Relaxed surfaces of HfSiS4 (C2/m)

Miller indices refer to the conventional cell with roughly a = 11.5 Å, b = 7.6 Å, c = 6.5 Å, beta = 92.0°. A slab's termination, or an adsorbate's site, needn't be the most stable one. Unless it was free, the lattice is the bulk crystal's, which may come from another functional.

A (001) slab (4 Hf, 16 S and 4 Si atoms), relaxed in r2SCAN:
24
Lattice="6.8423 0 0 -2.6223 6.3198 0 0 0 25.5678" pbc="T T F"
S -0.012 2.474 7.497
S 1.93 5.383 7.497
S -1.486 5.561 8.19
Si 0.327 4.35 8.356
S 3.51 2.225 8.553
Hf 1.185 1.511 9.462
Hf 3.278 4.646 9.462
S 0.957 3.93 10.376
Si 4.141 1.804 10.571
S 5.954 0.593 10.736
S 2.534 0.773 11.427
S 4.477 3.683 11.427
S 0.109 2.393 14.141
S 2.052 5.302 14.141
S -1.368 5.482 14.832
Si 0.445 4.271 14.997
S 3.629 2.145 15.192
Hf 1.308 1.429 16.106
Hf 3.402 4.564 16.106
S 1.077 3.85 17.015
Si 4.259 1.725 17.211
S 6.072 0.514 17.378
S 2.656 0.692 18.071
S 4.598 3.601 18.071
